Relaxed surfaces of TiB2 (P6/mmm)

Miller indices refer to the conventional cell with roughly a = 3.0 Å, c = 3.2 Å. A slab's termination, or an adsorbate's site, needn't be the most stable one. Unless it was free, the lattice is the bulk crystal's, which may come from another functional.

A (10-11) slab (16 B and 8 Ti atoms), relaxed in r2SCAN:
24
Lattice="3.025 0 0 1.5125 4.1525 0 0 0 29.6056" pbc="T T F"
B 1.512 0.787 7.437
Ti 3.025 2.46 7.72
B 3.025 0.157 7.911
B 1.512 3.19 9.347
Ti 1.512 0.831 9.75
B 3.025 2.636 10.04
B 3.025 1.543 11.42
Ti 1.512 3.339 11.751
B 1.512 0.989 12.091
B 3.025 4.043 13.45
Ti 3.025 1.695 13.784
B 1.512 3.493 14.123
B 1.512 2.395 15.483
Ti 1.512 0.04 15.822
B 3.025 1.845 16.155
B 3.025 0.747 17.515
Ti 1.512 2.549 17.854
B 1.512 0.193 18.186
B 3.025 3.252 19.566
Ti 3.025 0.904 19.856
B 1.512 2.698 20.258
B 1.512 1.578 21.694
Ti 3.025 3.428 21.886
B 3.025 0.948 22.169

A (11-22) slab (20 B and 10 Ti atoms), relaxed in r2SCAN:
30
Lattice="4.4194 0 0 0 5.2395 0 0 0 24.6238" pbc="T T F"
Ti 4.408 0 7.428
B 2.28 0.823 7.448
B 2.28 4.417 7.448
B 1.162 1.741 8.365
Ti 3.362 2.62 8.424
B 1.162 3.499 8.365
B 0.145 0.874 9.55
B 0.145 4.365 9.55
Ti 2.335 0 9.615
B 3.517 1.748 10.638
Ti 1.308 2.62 10.63
B 3.517 3.491 10.638
Ti 0.27 0 11.782
B 2.489 0.874 11.767
B 2.489 4.366 11.767
Ti 3.671 2.62 12.842
B 1.451 1.746 12.857
B 1.451 3.493 12.857
Ti 2.632 0 13.994
B 0.424 0.872 13.986
B 0.424 4.368 13.986
Ti 1.606 2.62 15.009
B 3.795 1.745 15.074
B 3.795 3.494 15.074
Ti 0.578 0 16.2
B 2.779 0.879 16.259
B 2.779 4.361 16.259
B 1.661 1.797 17.175
Ti 3.952 2.62 17.196
B 1.661 3.442 17.175

A (0001) slab (10 B and 5 Ti atoms), relaxed in r2SCAN with the first 6 atoms held:
15
Lattice="3.025 0 0 -1.5125 2.6197 0 0 0 29.1982" pbc="T T F"
Ti 0 0 12.183
B 1.512 0.873 13.794
B 0 1.746 13.794
Ti 0 0 15.405
B 1.512 0.873 17.015
B 0 1.746 17.015
B 1.512 0.873 7.412
B 0 1.746 7.412
Ti 0 0 8.908
B 1.512 0.873 10.564
B 0 1.746 10.564
Ti 0 0 18.633
B 1.512 0.873 20.255
B 0 1.746 20.255
Ti 0 0 21.786

A (10-12) slab (20 B and 10 Ti atoms), relaxed in r2SCAN with the first 12 atoms held:
30
Lattice="3.025 0 0 0 6.1508 0 0 0 27.9649" pbc="T T F"
B 0 5.707 11.467
B 1.512 4.963 11.924
Ti 1.512 1.144 12.382
B 1.512 3.475 12.839
B 0 2.731 13.296
Ti 0 5.063 13.754
B 0 1.244 14.211
B 1.512 0.5 14.669
Ti 1.512 2.831 15.126
B 1.512 5.163 15.583
B 0 4.419 16.041
Ti 0 0.6 16.498
B 1.512 0.202 7.584
B 0 5.598 7.886
Ti 0 1.664 8.258
B 0 4.036 8.68
B 1.512 3.285 9.107
Ti 1.512 5.575 9.668
B 1.512 1.801 10.075
B 0 1.049 10.543
Ti 0 3.374 10.998
B 0 2.937 16.961
B 1.512 2.193 17.416
Ti 1.512 4.528 17.853
B 1.512 0.707 18.35
B 0 6.102 18.806
Ti 0 2.301 19.229
B 0 4.57 19.814
B 1.512 3.863 20.085
Ti 1.512 6.144 20.498
